Computed properties of K2CdGe (Cmcm)

K2CdGe was built from Rb2CdPb (Cmcm; itself a constructed crystal) by replacing Pb by Ge, then replacing Rb by K.

We optimised the atoms and lattice with plane-wave r2SCAN in VASP, keeping the symmetry. We then ran the hybrid HSE06 (VASP) on the result. For comparison we relaxed it with PBEsol (VASP) and the machine-learned potential PET-OMat-S.

Computing times, on virtual CPUs of a shared AMD EPYC server
Method | k-points | One run
r2SCAN (VASP) | 4×4×4 | not given
r2SCAN (GPAW) | 4×4×4 | 2.9 min on 8 CPUs
PBEsol (VASP) | 4×4×4 | not given
r2SCAN+D3(BJ) (GPAW) | 4×4×4 | 5.5 min on 4 CPUs
HSE06 (VASP) | 2×2×2 | not given
HSEsol (VASP) | 2×2×2 | not given
PET-OMat-S | n/a | under 1 s on 1 CPU
One run is the wall time to compute the 8-atom cell from scratch, at fixed geometry with those k-points, plus any analysis of its bands, orbitals and charges, which differs between methods.

Band gap (eV): r2SCAN gives 0.22, HSE06 gives 0.43, PBEsol gives 0.05
Formation energy (eV/atom): r2SCAN gives −0.209, PBEsol gives −0.131, PET-OMat-S gives −0.160
Volume per atom (Å³): r2SCAN gives 33.57, PBEsol gives 32.69, PET-OMat-S gives 34.71
Bulk modulus (GPa): r2SCAN gives 18, PBEsol gives 17, PET-OMat-S gives 15
Shear modulus (GPa): r2SCAN gives 10, PBEsol gives 10, PET-OMat-S gives 9
Debye temperature from elasticity (K): r2SCAN gives 179, PBEsol gives 176, PET-OMat-S gives 171
Highest TO phonon at Γ (cm⁻¹): PBEsol gives 220, PET-OMat-S gives 206

At 0 K, PBEsol finds no imaginary vibration at the zone centre.

The crystal is orthorhombic (Cmcm). Its primitive cell in POSCAR format:
K2CdGe
1.0
5.26 -4.0781 0
5.26 4.0781 0
0 0 6.2595
K Cd Ge
4 2 2
Direct
0.8098 0.5315 0.25
0.1902 0.4685 0.75
0.5315 0.8098 0.75
0.4685 0.1902 0.25
0 0 0
0 0 0.5
0.2561 0.7439 0.25
0.7439 0.2561 0.75